Relaxed structures from a DFT study of gaseous SeO2Br2; name: dibromodioxoselenium

They can include metastable forms and fragments. An ion may have rearranged or come apart. Learned potentials proposed many of the starting structures.

The neutral form of SeO2Br2 (2 Br, 2 O and 1 Se atoms, singlet), relaxed in ωB97X-D3(BJ):
5
pbc="F F F"
Se -0.255 0.11 0.029
O -1.3 -0.043 -1.154
O -0.618 0.866 1.375
Br 1.658 1.049 -0.824
Br 0.516 -1.983 0.574

The cation of SeO2Br2 (2 Br, 2 O and 1 Se atoms, charge +1, doublet), relaxed in ωB97X-D3(BJ):
5
pbc="F F F"
Se -0.072 0.17 0.158
O -1.331 -0.113 -0.972
O -0.445 0.968 1.457
Br 1.638 1.024 -0.987
Br 0.21 -2.048 0.343

The anion of SeO2Br2 (2 Br, 2 O and 1 Se atoms, charge -1, doublet), relaxed in ωB97X-D3(BJ):
5
pbc="F F F"
Se -0.135 0.09 0.008
O -1.217 0.147 -1.179
O -0.521 1.004 1.273
Br 2.043 1.11 -0.97
Br -0.171 -2.352 0.869
